Relaxed structures from a DFT study of gaseous ZnH2; name: zinc dihydride

They can include metastable forms and fragments. An ion may have rearranged or come apart. Learned potentials proposed many of the starting structures.

The neutral form of ZnH2 (2 H and 1 Zn atoms, singlet), relaxed in ωB97X-D3(BJ):
3
pbc="F F F"
Zn 0 0 0
H 1.442 -0.133 0.529
H -1.442 0.133 -0.529

The cation of ZnH2 (2 H and 1 Zn atoms, charge +1, doublet), relaxed in ωB97X-D3(BJ):
3
pbc="F F F"
Zn 0.146 -0.035 -0.42
H 1.325 -0.119 0.707
H -1.471 0.153 -0.287
